Relaxed surfaces of Y3GaO (Cmcm)

Miller indices refer to the conventional cell with roughly a = 3.7 Å, b = 12.3 Å, c = 9.5 Å. A slab's termination, or an adsorbate's site, needn't be the most stable one. Unless it was free, the lattice is the bulk crystal's, which may come from another functional.

A (010) slab (8 Ga, 8 O and 24 Y atoms), relaxed in RPBE:
40
Lattice="7.4281 0 0 0 9.4966 0 0 0 27.7211" pbc="T T F"
O 1.857 4.913 8.085
Y 1.857 7.122 8.084
O 1.857 9.332 8.085
Y 5.571 7.122 8.579
Y 0.104 0.501 9.157
Y 3.61 0.501 9.157
Y 0.104 4.247 9.157
Y 3.61 4.247 9.157
Ga 0.212 7.122 10.681
Ga 3.502 7.122 10.681
Ga 1.857 2.374 10.85
Ga 5.571 2.374 10.802
Y 5.571 5.284 12.126
Y 5.571 8.961 12.126
Y 1.857 5.191 12.379
Y 1.857 9.054 12.379
Y 3.724 2.374 13.205
Y 7.418 2.374 13.205
O 0 0 13.861
O 3.714 0 13.861
O 0 4.748 13.861
O 3.714 4.748 13.861
Y 0.01 7.122 14.516
Y 3.704 7.122 14.516
Y 5.571 0.443 15.342
Y 5.571 4.306 15.342
Y 1.857 0.536 15.595
Y 1.857 4.213 15.595
Ga 1.857 7.122 16.919
Ga 5.571 7.122 16.872
Ga 3.926 2.374 17.04
Ga 7.216 2.374 17.04
Y 3.818 5.249 18.564
Y 7.324 5.249 18.564
Y 3.818 8.996 18.564
Y 7.324 8.996 18.564
Y 1.857 2.374 19.142
O 5.571 0.165 19.636
Y 5.571 2.374 19.637
O 5.571 4.583 19.636

A (010) slab with N added as an adsorbate (8 Ga, 1 N, 8 O and 24 Y atoms), relaxed in RPBE with the first 28 atoms held:
41
Lattice="7.4281 0 0 0 9.4966 0 0 0 27.7211" pbc="T T F"
O 1.857 4.913 6.835
Y 1.857 7.122 6.834
O 1.857 9.332 6.835
Y 5.571 7.122 7.329
Y 0.104 0.501 7.907
Y 3.61 0.501 7.907
Y 0.104 4.247 7.907
Y 3.61 4.247 7.907
Ga 0.212 7.122 9.431
Ga 3.502 7.122 9.431
Ga 1.857 2.374 9.6
Ga 5.571 2.374 9.552
Y 5.571 5.284 10.876
Y 5.571 8.961 10.876
Y 1.857 5.191 11.129
Y 1.857 9.054 11.129
Y 3.724 2.374 11.955
Y 7.418 2.374 11.955
O 0 0 12.611
O 3.714 0 12.611
O 0 4.748 12.611
O 3.714 4.748 12.611
Y 0.01 7.122 13.266
Y 3.704 7.122 13.266
Y 5.571 0.443 14.092
Y 5.571 4.306 14.092
Y 1.857 0.536 14.345
Y 1.857 4.213 14.345
Ga 5.571 7.08 15.629
Ga 1.857 7.057 15.663
Ga 3.901 2.391 15.781
Ga 7.241 2.391 15.781
Y 3.829 5.248 17.301
Y 7.314 5.248 17.301
Y 3.733 8.977 17.431
Y 7.409 8.977 17.431
Y 1.857 2.338 18.039
N 1.857 0.267 18.216
Y 5.571 2.387 18.328
O 5.571 0.209 18.406
O 5.571 4.593 18.381

A (130) slab (16 Ga, 16 O and 48 Y atoms), relaxed in r2SCAN:
80
Lattice="9.404 0 0 0 16.4435 0 0 0 24.7937" pbc="T T F"
Ga 2.351 1.358 7.795
Ga 2.351 9.58 7.795
Y 2.351 4.374 7.962
Y 0.502 7.229 8.01
Y 4.2 7.229 8.01
Y 2.351 12.595 7.962
Y 0.502 15.451 8.01
Y 4.2 15.451 8.01
O 0.037 4.927 8.399
O 4.665 4.927 8.399
O 0.037 13.149 8.399
O 4.665 13.149 8.399
Y 5.184 2.537 8.677
Y 8.922 2.537 8.677
Y 5.184 10.758 8.677
Y 8.922 10.758 8.677
Ga 7.053 0.117 8.824
Y 7.053 5.374 8.759
Ga 7.053 8.339 8.824
Y 7.053 13.596 8.759
Ga 2.351 7.265 10.326
Ga 2.351 15.487 10.326
Y 2.351 2.052 10.626
Y 2.351 10.274 10.626
Y 0.483 4.888 10.762
Y 4.219 4.888 10.762
Y 0.483 13.109 10.762
Y 4.219 13.109 10.762
O 4.725 2.446 11.015
O 9.381 2.446 11.015
O 4.725 10.668 11.015
O 9.381 10.668 11.015
Y 5.179 0.077 11.292
Y 8.927 0.077 11.292
Y 5.179 8.299 11.292
Y 8.927 8.299 11.292
Y 7.053 2.99 11.504
Y 7.053 11.212 11.504
Ga 7.053 5.939 11.669
Ga 7.053 14.161 11.669
Ga 2.351 4.738 13.124
Ga 2.351 12.959 13.124
Y 2.351 7.687 13.29
Y 2.351 15.909 13.29
Y 0.477 2.378 13.502
Y 4.225 2.378 13.502
Y 0.477 10.6 13.502
Y 4.225 10.6 13.502
O 0.023 0.009 13.779
O 4.679 0.009 13.779
O 0.023 8.231 13.779
O 4.679 8.231 13.779
Y 5.185 5.79 14.031
Y 8.921 5.79 14.031
Y 5.185 14.011 14.031
Y 8.921 14.011 14.031
Y 7.053 0.403 14.167
Y 7.053 8.625 14.167
Ga 7.053 3.412 14.467
Ga 7.053 11.634 14.467
Ga 2.351 2.338 15.969
Y 2.351 5.303 16.035
Ga 2.351 10.56 15.969
Y 2.351 13.525 16.035
Y 0.482 8.14 16.117
Y 4.22 8.14 16.117
Y 0.482 16.362 16.117
Y 4.22 16.362 16.117
O 4.739 5.75 16.395
O 9.367 5.75 16.395
O 4.739 13.972 16.395
O 9.367 13.972 16.395
Y 5.204 3.448 16.784
Y 8.902 3.448 16.784
Y 7.053 6.303 16.832
Y 5.204 11.67 16.784
Y 8.902 11.67 16.784
Y 7.053 14.525 16.832
Ga 7.053 1.097 16.999
Ga 7.053 9.319 16.999

A (132) slab (20 Ga, 20 O and 60 Y atoms), relaxed in r2SCAN:
100
Lattice="11.9276 0 0 -5.1577 14.9853 0 0 0 26.3372" pbc="T T F"
Y 0.556 3.052 7.735
Y 3.941 10.545 7.735
Y 8.701 3.637 7.979
Ga 1.589 5.706 7.976
Y 0.158 11.129 7.979
Ga 4.974 13.198 7.976
O 2.3 1.746 8.513
O 5.685 9.238 8.513
Y 3.843 3.624 8.581
Y 4.116 7.157 8.59
Y 7.228 11.117 8.581
Y -4.427 14.65 8.59
O 8.209 1.672 8.8
Y -1.001 6.962 8.826
O -0.334 9.165 8.8
Y 2.384 14.455 8.826
Ga 6.408 5.086 9.016
Ga -2.135 12.579 9.016
Y 4.075 0.306 9.212
Y 7.46 7.798 9.212
Y 10.139 1.355 9.978
Y 1.596 8.847 9.978
Ga -0.712 4.152 10.134
Ga 2.673 11.645 10.134
Y 6.665 2.323 10.356
Y -1.877 9.815 10.356
O 6.018 0.024 10.688
O -2.525 7.516 10.688
Y 1.506 1.94 10.808
O 3.419 7.466 10.813
Y 4.891 9.433 10.808
O -5.123 14.959 10.813
Y 1.9 5.55 10.871
Y 5.285 13.043 10.871
Y 8.627 5.217 11.233
Y 0.085 12.71 11.233
Ga 4.067 3.34 11.53
Ga 7.452 10.833 11.53
Y 5.27 6.087 11.62
Y -3.273 13.579 11.62
Y -0.709 7.159 12.322
Y 2.676 14.651 12.322
Ga 8.937 2.441 12.529
Ga 0.395 9.934 12.529
Y 4.435 0.57 12.647
Y 7.82 8.062 12.647
Y 11.202 0.289 13.144
Y 2.659 7.782 13.144
Y -0.403 3.854 13.193
O 1.128 5.818 13.169
O 7.092 5.818 13.169
Y 2.982 11.347 13.193
O -1.451 13.31 13.169
O 4.513 13.31 13.169
Y 6.364 3.573 13.69
Y -2.179 11.066 13.69
Ga 1.862 1.702 13.808
Ga 5.247 9.195 13.808
Y 2.965 4.477 14.016
Y 6.35 11.97 14.016
Y 8.914 5.549 14.717
Y 0.372 13.042 14.717
Ga 6.732 0.803 14.808
Ga -1.81 8.295 14.808
Y 5.557 6.419 15.105
Y -2.986 13.911 15.105
Y 9.293 2.203 15.529
O -1.163 4.169 15.524
Y 0.357 6.085 15.466
Y 0.751 9.695 15.529
O 2.222 11.662 15.524
Y 3.742 13.578 15.466
O 4.782 4.119 15.649
O -3.761 11.612 15.649
Y 4.134 1.82 15.982
Y 7.519 9.313 15.982
Ga 2.969 7.484 16.203
Ga 6.354 14.976 16.203
Y 0.66 2.788 16.359
Y 4.045 10.281 16.359
Y 6.724 3.837 17.125
Y -1.819 11.33 17.125
Ga 7.776 6.55 17.321
Ga -0.766 14.042 17.321
O 2.59 2.471 17.537
Y 3.258 4.673 17.511
O 5.975 9.964 17.537
Y 6.643 12.166 17.511
Y 10.068 4.479 17.747
Y 1.526 11.971 17.747
Y 6.957 0.519 17.756
O 8.499 2.397 17.824
Y -1.586 8.011 17.756
O -0.044 9.89 17.824
Y 2.098 0.506 18.358
Ga 0.668 5.93 18.361
Y 5.483 7.999 18.358
Ga 4.053 13.423 18.361
Y 10.244 1.091 18.602
Y 1.701 8.584 18.602

A (023) slab (16 Ga, 16 O and 48 Y atoms, net moment 1.7 μB), relaxed in r2SCAN:
80
Lattice="3.6685 0 0 0 41.1963 0 0 0 26.4557" pbc="T T F"
O 1.834 35.63 8.137
Ga 1.834 19.086 8.609
Ga 0 39.748 8.588
Y 1.834 8.066 8.738
Y 1.834 3.964 8.826
Y 0 28.614 8.765
Y 0 34.664 8.771
Y 1.834 13.854 8.85
Y 0 24.517 8.851
O 0 2.47 8.965
O 1.834 23.023 8.996
Y 1.834 0.719 9.125
Y 0 21.268 9.166
Y 0 16.873 9.346
Y 1.834 37.486 9.269
Y 0 10.897 9.35
Y 1.834 31.41 9.366
Ga 0 6.082 9.798
Ga 1.834 26.631 9.828
O 1.834 9.678 10.448
O 0 30.288 10.453
Ga 0 13.46 11.199
Ga 1.834 34.025 11.242
Y 0 2.681 11.389
Y 1.834 23.254 11.419
Y 1.834 18.99 11.5
Y 0 39.607 11.466
Y 0 8.576 11.645
Y 1.834 29.142 11.671
O 0 17.306 11.811
O 1.834 37.952 11.785
Y 0 36.33 12.05
Y 1.834 5.473 12.09
Y 1.834 15.727 12.08
Y 0 26.045 12.118
Y 1.834 11.379 12.253
Y 0 31.945 12.288
Ga 1.834 0.639 12.47
Ga 0 21.209 12.488
O 0 4.308 13.213
O 1.834 24.877 13.242
Ga 1.834 7.976 13.968
Ga 0 28.546 13.986
Y 0 17.806 14.203
Y 1.834 38.436 14.168
Y 1.834 3.14 14.337
Y 0 13.458 14.376
Y 0 23.712 14.365
Y 1.834 34.051 14.406
O 1.834 11.879 14.645
O 0 32.43 14.67
Y 0 0.043 14.784
Y 1.834 20.609 14.81
Y 0 5.931 15.037
Y 0 10.195 14.956
Y 1.834 30.774 14.99
Y 1.834 26.504 15.067
Ga 0 36.356 15.214
Ga 1.834 15.725 15.257
O 0 19.507 16.008
O 1.834 40.094 16.002
Ga 0 2.554 16.628
Ga 1.834 23.103 16.657
Y 1.834 12.312 17.11
Y 1.834 18.288 17.105
Y 0 38.972 17.09
Y 0 32.895 17.187
Y 1.834 7.917 17.29
Y 0 28.466 17.33
O 0 6.162 17.46
O 1.834 26.715 17.49
Y 1.834 4.668 17.605
Y 0 15.331 17.605
Y 0 25.221 17.629
Y 1.834 0.571 17.691
Y 0 21.119 17.717
Y 1.834 35.717 17.685
Ga 0 10.099 17.846
Ga 1.834 30.633 17.868
O 0 34.752 18.318

A (110) slab (12 Ga, 12 O and 36 Y atoms), relaxed in r2SCAN:
60
Lattice="9.404 0 0 0 12.7563 0 0 0 24.9373" pbc="T T F"
Y 0.406 0.904 7.821
Y 4.296 0.904 7.821
Y 0.406 7.282 7.821
Y 4.296 7.282 7.821
Ga 7.053 2.135 8.378
Ga 7.053 8.513 8.378
Y 2.351 4.734 8.743
Y 2.351 11.112 8.743
O 0.088 5.444 9.046
O 4.614 5.444 9.046
Y 7.053 5.642 9.034
O 0.088 11.823 9.046
O 4.614 11.823 9.046
Y 7.053 12.02 9.034
Ga 2.351 1.963 9.683
Ga 2.351 8.341 9.683
Y 5.1 3.315 10.29
Y 9.006 3.315 10.29
Y 5.1 9.693 10.29
Y 9.006 9.693 10.29
Y 0.515 6.349 11.214
Y 4.187 6.349 11.214
Y 0.515 12.727 11.214
Y 4.187 12.727 11.214
Ga 7.053 1.281 11.37
Ga 7.053 7.659 11.37
Y 2.351 3.594 12.31
Y 2.351 9.972 12.31
O 0 4.268 12.469
O 4.702 4.268 12.469
O 0 10.646 12.469
O 4.702 10.646 12.469
Y 7.053 4.942 12.628
Y 7.053 11.321 12.628
Ga 2.351 0.877 13.568
Ga 2.351 7.255 13.568
Y 5.217 2.187 13.723
Y 8.889 2.187 13.723
Y 5.217 8.565 13.723
Y 8.889 8.565 13.723
Y 0.398 5.221 14.647
Y 4.304 5.221 14.647
Y 0.398 11.599 14.647
Y 4.304 11.599 14.647
Ga 7.053 0.195 15.254
Ga 7.053 6.574 15.254
Y 2.351 2.894 15.904
O 4.79 3.092 15.892
O 9.316 3.092 15.892
Y 2.351 9.272 15.904
O 4.79 9.47 15.892
O 9.316 9.47 15.892
Y 7.053 3.802 16.195
Y 7.053 10.18 16.195
Ga 2.351 0.023 16.559
Ga 2.351 6.401 16.559
Y 5.108 1.254 17.116
Y 8.998 1.254 17.116
Y 5.108 7.632 17.116
Y 8.998 7.632 17.116

A (133) slab (20 Ga, 20 O and 60 Y atoms, net moment 1.2 μB), relaxed in r2SCAN:
100
Lattice="14.4762 0 0 -6.1091 14.1556 0 0 0 25.9555" pbc="T T F"
Y 13.096 1.538 7.879
Ga 0.015 4.004 7.926
Y 2.823 8.651 7.873
Ga 4.195 11.154 7.905
O -2.042 7.325 8.293
Y 11.838 5.286 8.427
Y 1.518 12.27 8.458
Y 2.494 5.318 8.889
O 4.22 7.217 8.947
Y 6.701 12.392 8.886
O 0.029 0.104 8.969
Y 1.804 1.801 9.105
Y 5.996 8.889 9.092
Y 6.695 1.35 9.346
Y -3.542 8.451 9.307
Y -0.167 7.297 9.467
Y 10.219 0.183 9.558
Ga 4.415 3.054 9.851
Ga 8.57 10.137 9.875
Ga 11.474 2.784 10.018
O 10.208 6.381 9.979
Ga 1.174 9.86 10.02
O -0.143 13.452 9.97
Y 5.684 5.665 10.09
Y -4.604 12.731 10.11
Y 8.973 4.385 10.433
Y -1.318 11.466 10.465
Y -0.29 4.086 10.828
Y 3.899 11.159 10.824
O 1.422 5.866 10.9
O 5.611 12.951 10.906
Y 13.397 0.572 11.107
Y 3.088 7.644 11.088
Y 4.123 0.375 11.397
Y 8.315 7.455 11.391
Ga 8.88 1.706 11.766
Y 11.585 6.127 11.824
Ga -1.434 8.763 11.794
Y 1.33 13.23 11.772
O 7.273 5.284 11.854
O -3.02 12.361 11.881
Ga 5.711 8.806 12.031
Ga 1.526 1.741 12.057
Y 2.961 4.354 12.108
Y 7.126 11.437 12.136
Y 6.208 3.136 12.407
Y -4.097 10.226 12.445
Y 11.347 2.928 12.956
O -1.395 4.666 12.982
Y 0.336 6.403 12.982
Y 1.059 10.016 12.974
O 2.79 11.753 12.973
Y 4.524 13.491 13
Y 5.492 6.192 13.511
Y -4.814 13.282 13.548
Y 8.745 4.982 13.82
Y -1.567 12.065 13.847
Ga 5.978 0.522 13.899
Ga 10.16 7.613 13.925
O 4.415 4.058 14.075
Y 4.286 10.292 14.132
O 8.597 11.135 14.101
Ga 13.1 0.557 14.19
Y 0.065 3.188 14.184
Ga 2.828 7.656 14.161
Y 3.381 1.888 14.558
Y 7.556 8.964 14.564
Y 8.583 1.691 14.848
Y -1.694 8.775 14.868
O 10.26 3.468 15.05
Y 11.971 5.26 15.131
O -0.028 10.553 15.056
Y 1.685 12.333 15.128
Y 2.713 4.953 15.49
Y 6.898 12.034 15.523
Y 5.998 3.688 15.846
Ga 0.221 6.559 15.936
Y -4.29 10.754 15.866
Ga 4.396 13.635 15.938
O 1.538 2.966 15.986
O 5.662 10.037 15.976
Ga 7.3 6.282 16.08
Ga -3.021 13.365 16.104
Y 11.761 2.08 16.397
Y 1.562 9.122 16.489
Y 0.809 0.913 16.61
Y 4.937 7.968 16.649
Y 5.699 0.462 16.85
Y 9.875 7.53 16.864
O 7.475 2.159 16.986
O -2.825 9.202 17.009
Y 9.17 4.026 17.069
Y -1.1 11.1 17.067
Y -0.123 4.149 17.497
Y 4.033 11.133 17.528
O 3.437 9.094 17.663
Ga 1.379 12.415 18.029
Y 8.884 0.726 18.077
Ga 11.676 5.265 18.05
Y -1.428 7.768 18.083

A (111) slab (16 Ga, 16 O and 48 Y atoms, net moment 0.1 μB), relaxed in r2SCAN:
80
Lattice="10.0943 0 0 1.3332 12.6865 0 0 0 28.4654" pbc="T T F"
Y 3.298 0.637 8.099
Y 3.988 6.987 8.112
O 9.588 5.012 8.228
Y 1.585 4.655 8.263
Y 2.351 10.951 8.311
Y 8.336 3.394 8.738
Y 8.988 9.771 8.807
Ga 0.888 1.812 9.133
Ga 1.58 8.192 9.097
Ga 5.872 1.663 9.372
O 3.694 5.19 9.426
Ga 6.589 8.041 9.357
O 4.338 11.512 9.442
Y 9.227 6.463 9.844
Y 8.57 0.112 9.967
Y 5.848 5.319 10.331
Y 6.534 11.635 10.298
Y 3.455 3.001 10.625
Y 4.169 9.305 10.678
O 8.148 4.446 10.803
O 8.77 10.792 10.885
Y 2.531 6.13 11.23
Y 3.224 12.452 11.253
Y 10.996 9.933 11.526
Y 10.313 3.579 11.588
Y 7.006 2.561 11.993
Y 7.675 8.899 12.022
Ga 4.574 0.841 12.568
O 2.381 4.044 12.591
Ga 5.236 7.167 12.613
O 3.053 10.386 12.592
Ga 9.579 0.896 12.71
Ga 10.234 7.244 12.706
Y 7.873 5.478 13.143
Y 8.535 11.826 13.171
Y 4.589 4.422 13.514
Y 5.252 10.774 13.558
Y 2.172 2.046 13.966
Y 2.821 8.396 13.962
O 6.756 3.579 14.232
O 7.433 9.926 14.233
Y 1.274 5.109 14.504
Y 1.923 11.459 14.499
Y 8.937 2.732 14.908
Y 9.6 9.083 14.951
Y 5.654 1.68 15.294
Y 6.316 8.028 15.322
Ga 3.955 6.261 15.759
Ga 4.61 12.61 15.755
O 1.042 3.119 15.874
Ga 8.953 6.338 15.852
O 1.714 9.461 15.874
Ga 9.615 12.664 15.897
Y 6.513 4.606 16.443
Y 7.183 10.944 16.473
Y 3.192 3.573 16.939
Y 3.876 9.926 16.878
Y 0.871 1.053 17.212
Y 1.563 7.376 17.235
O 5.419 2.714 17.58
O 6.041 9.06 17.662
Y 10.019 4.2 17.787
Y 10.734 10.505 17.841
Y 8.341 8.186 18.134
Y 7.655 1.87 18.167
Y 4.285 0.707 18.498
Y 4.962 7.042 18.622
O 9.851 1.994 19.024
O 10.495 8.315 19.04
Ga 7.6 5.464 19.108
Ga 8.317 11.842 19.093
Ga 3.207 11.693 19.333
Ga 2.514 5.313 19.368
Y 5.201 3.735 19.658
Y 5.853 10.111 19.728
Y 1.744 2.554 20.154
O 4.601 8.493 20.237
Y 2.51 8.851 20.203
Y 9.558 0.182 20.367
Y 10.201 6.518 20.353

A (001) slab (16 Ga, 16 O and 48 Y atoms), relaxed in r2SCAN:
80
Lattice="7.3371 0 0 0 12.2174 0 0 0 34.1081" pbc="T T F"
O 7.332 0.645 7.934
O 1.84 6.753 7.934
Y 1.75 1.779 8.264
Y 5.594 1.81 8.267
Y 0.084 7.888 8.264
Y 3.578 7.919 8.267
Y 1.843 5.473 9.803
Y 7.328 11.582 9.803
Y 5.497 5.422 9.995
Y 3.675 11.531 9.995
Ga 3.656 3.13 10.141
Ga 5.515 9.238 10.141
Ga 0.02 3.174 10.184
Ga 1.814 9.283 10.184
Y 1.824 1.502 11.846
Y 5.515 1.522 11.84
Y 0.01 7.611 11.846
Y 3.656 7.631 11.84
O 5.5 6.068 12.35
O 3.671 12.177 12.35
O 1.836 6.082 12.378
O 7.335 12.191 12.378
Y 3.648 4.548 12.836
Y 5.523 10.657 12.836
Y 0.019 4.55 12.854
Y 1.815 10.659 12.854
Y 3.673 0.659 14.704
Y 7.332 0.672 14.713
Ga 1.842 2.997 14.715
Ga 5.494 3.008 14.71
Y 1.839 6.781 14.713
Y 5.498 6.767 14.704
Ga 3.677 9.117 14.71
Ga 7.329 9.106 14.715
Y 0.001 4.543 16.556
Y 3.667 4.547 16.561
Y 1.833 10.652 16.556
Y 5.504 10.656 16.561
O 0 0.002 17.056
O 1.834 6.111 17.056
O 5.503 6.107 17.052
O 3.669 12.215 17.052
Y 1.835 1.562 17.547
Y 7.336 7.67 17.547
Y 5.502 1.566 17.552
Y 3.669 7.675 17.552
Ga 0.008 3.1 19.398
Ga 3.66 3.111 19.393
Y 5.507 5.436 19.395
Y 1.829 5.45 19.404
Ga 1.826 9.209 19.398
Ga 5.511 9.22 19.393
Y 3.664 11.545 19.395
Y 0.005 11.559 19.404
Y 1.854 1.561 21.272
Y 5.484 1.559 21.254
Y 3.688 7.667 21.254
Y 7.317 7.669 21.272
O 3.667 0.026 21.73
O 5.505 6.135 21.73
O 0.003 0.041 21.758
O 1.831 6.149 21.758
Y 3.679 4.607 22.262
Y 7.325 4.587 22.268
Y 1.847 10.696 22.268
Y 5.493 10.716 22.262
Ga 5.483 2.935 23.924
Ga 3.689 9.044 23.924
Ga 1.846 2.979 23.967
Ga 7.325 9.088 23.967
Y 0.006 0.687 24.114
Y 1.828 6.796 24.114
Y 3.659 0.636 24.305
Y 5.512 6.745 24.305
Y 3.752 4.33 25.844
Y 7.246 4.299 25.841
Y 1.925 10.407 25.841
Y 5.419 10.439 25.844
O 5.508 5.464 26.174
O 3.663 11.573 26.174

A (111) slab (16 Ga, 16 O and 48 Y atoms), relaxed in r2SCAN with the first 30 atoms held:
80
Lattice="10.0943 0 0 1.3332 12.6865 0 0 0 28.2062" pbc="T T F"
Y 8.325 3.495 12
Y 8.991 9.839 12
Ga 0.857 1.824 12.596
Ga 5.904 1.757 12.578
O 3.714 4.962 12.587
Ga 6.571 8.101 12.578
Ga 1.524 8.167 12.596
O 4.381 11.305 12.587
Y 8.531 0.086 13.174
Y 9.197 6.429 13.174
Y 5.904 5.359 13.585
Y 6.571 11.702 13.585
Y 3.484 2.943 13.974
Y 4.15 9.287 13.974
O 8.094 4.502 14.233
O 8.761 10.845 14.233
Y 2.611 6.06 14.492
Y 3.277 12.403 14.492
Y 10.285 3.645 14.88
Y 10.951 9.988 14.88
Y 6.991 2.575 15.291
Y 7.658 8.918 15.291
Ga 4.571 0.837 15.869
Ga 9.618 0.903 15.888
O 2.381 4.041 15.878
Ga 5.238 7.18 15.869
Ga 10.285 7.246 15.888
O 3.047 10.385 15.878
Y 7.864 5.508 16.465
Y 8.531 11.851 16.465
Y 4.635 1.561 8.098
Y 5.302 7.904 8.098
O 0.848 5.938 8.203
O 1.514 12.281 8.203
Y 2.938 5.552 8.257
Y 3.604 11.895 8.257
Y 9.672 4.344 8.727
Y 10.338 10.687 8.727
Ga 2.242 2.762 9.166
Ga 2.909 9.105 9.166
Ga 7.22 2.591 9.359
O 5.033 6.11 9.426
Ga 7.886 8.934 9.359
O 5.699 12.453 9.426
Y 9.907 1.031 9.822
Y 10.574 7.375 9.822
Y 7.188 6.228 10.318
Y 7.854 12.571 10.318
Y 4.805 3.912 10.654
Y 5.472 10.255 10.654
O 9.478 5.385 10.787
O 10.145 11.728 10.787
Y 3.228 0.684 11.229
Y 3.895 7.027 11.229
Y 1.553 4.531 11.597
Y 2.219 10.874 11.597
Y 4.53 4.466 16.949
Y 5.197 10.81 16.949
Y 2.189 1.97 17.232
Y 2.855 8.313 17.232
O 6.763 3.628 17.61
O 7.43 9.971 17.61
Y 1.27 5.112 17.789
Y 1.937 11.455 17.789
Y 8.985 2.774 18.185
Y 9.652 9.117 18.185
Y 5.639 1.618 18.556
Y 6.305 7.961 18.556
O 1.082 2.917 19.047
O 1.749 9.26 19.047
Ga 8.292 0.038 19.116
Ga 8.958 6.381 19.116
Ga 3.882 6.256 19.377
Ga 4.548 12.599 19.377
Y 6.555 4.682 19.672
Y 7.221 11.025 19.672
Y 3.068 3.481 20.169
Y 3.735 9.824 20.169
Y 0.795 1.083 20.369
Y 1.462 7.426 20.369

A (011) slab (8 Ga, 8 O and 24 Y atoms, net moment 0.2 μB), relaxed in r2SCAN:
40
Lattice="3.6685 0 0 0 15.4176 0 0 0 29.4105" pbc="T T F"
Y 1.834 8.705 7.69
Y 0 11.607 7.846
Y 1.834 4.519 8.626
O 0 3.09 9.063
Ga 0 6.848 9.099
O 1.834 10.622 9.124
Ga 0 14.395 9.226
Y 1.834 1.32 9.567
Y 0 9.638 10.447
Y 1.834 12.518 10.649
Y 0 3.787 11.379
Y 1.834 6.678 11.503
Y 0 15.033 12.232
Ga 1.834 1.945 12.794
O 0 5.729 12.859
Ga 1.834 9.574 12.857
O 1.834 13.442 12.891
Y 0 11.94 13.448
Y 1.834 4.797 14.196
Y 0 7.686 14.295
Y 1.834 14.363 15.115
Y 0 1.834 15.214
Y 1.834 10.109 15.962
O 0 8.607 16.519
O 1.834 0.902 16.551
Ga 0 4.686 16.616
Ga 0 12.474 16.554
Y 1.834 7.016 17.178
Y 0 15.371 17.908
Y 1.834 2.845 18.031
Y 0 9.531 18.761
Y 1.834 12.411 18.963
Y 0 5.311 19.843
Ga 1.834 7.654 20.185
O 1.834 3.541 20.347
O 0 11.427 20.286
Ga 1.834 15.2 20.311
Y 0 2.112 20.785
Y 1.834 10.442 21.564
Y 0 13.344 21.721

A (112) slab (16 Ga, 16 O and 48 Y atoms, net moment 7.6 μB), relaxed in r2SCAN:
80
Lattice="11.9276 0 0 2.2566 12.5551 0 0 0 26.5583" pbc="T T F"
O 11.84 11.436 8.236
O 5.834 11.931 8.273
Y 10.326 9.984 8.414
Ga 6.712 2.332 8.534
Y 9.245 3.746 8.534
Ga 7.727 8.423 8.587
Y 12.717 4.677 8.931
Y 5.227 9.966 8.859
Y 13.768 10.824 8.871
Y 4.069 3.618 9.032
Y 2.079 0.637 9.139
Y 7.762 12.275 9.065
Y 6.672 5.819 9.185
Y 3.269 6.908 9.172
Y 8.958 0.446 9.627
Ga 12.618 8.179 9.654
Ga 11.507 2.084 9.75
Y 10.009 6.74 9.786
O 8.578 4.914 10.448
O 9.762 11.191 10.371
O 3.778 11.27 10.416
O 2.584 4.969 10.47
Ga 5.641 7.898 11.082
Ga 4.427 1.576 11.209
Y 8.198 9.483 11.238
Y 7.033 3.193 11.295
Y 2.972 9.297 11.706
Y 11.57 10.178 11.711
Y 1.833 3.056 11.789
Y 10.415 3.985 11.783
Y 14.093 12.476 11.911
Y 4.465 5.291 11.992
Y 12.994 6.234 11.975
Y 5.555 11.507 12.028
Y 7.787 6.092 12.527
Y 8.946 12.35 12.465
Ga 9.26 1.357 12.633
Ga 10.389 7.593 12.651
O 6.273 4.266 13.303
O 12.265 4.281 13.298
O 7.427 10.569 13.255
O 13.363 10.554 13.26
Ga 2.184 0.923 13.926
Ga 3.311 7.242 13.908
Y 5.914 8.743 14.031
Y 4.754 2.484 14.093
Y 8.146 3.327 14.53
Y 11.535 2.359 14.647
Y 12.634 8.601 14.583
Y 9.236 9.544 14.566
Y 2.131 4.657 14.847
Y 3.285 10.849 14.775
Y 11.867 11.779 14.769
Y 10.728 5.538 14.852
Ga 7.016 0.704 15.349
Y 5.503 5.352 15.321
Y 6.667 11.642 15.263
Ga 8.06 6.937 15.476
O 9.923 3.565 16.143
O 5.122 9.921 16.11
O 11.117 9.866 16.089
O 3.939 3.644 16.188
Ga 11.865 0.196 16.808
Y 3.691 8.095 16.773
Y 2.486 1.834 16.931
Ga 13.01 6.656 16.904
Y 9.365 1.643 17.419
Y 10.431 7.927 17.386
Y 7.028 9.016 17.374
Y 5.939 2.56 17.493
Y 9.631 11.217 17.527
Y 12.911 10.158 17.628
Y 11.86 4.011 17.687
Y 8.473 4.869 17.699
Ga 5.974 6.412 17.971
Y 4.455 11.089 18.025
Ga 6.989 12.503 18.024
Y 3.374 4.851 18.144
O 7.867 2.904 18.285
O 1.86 3.398 18.322
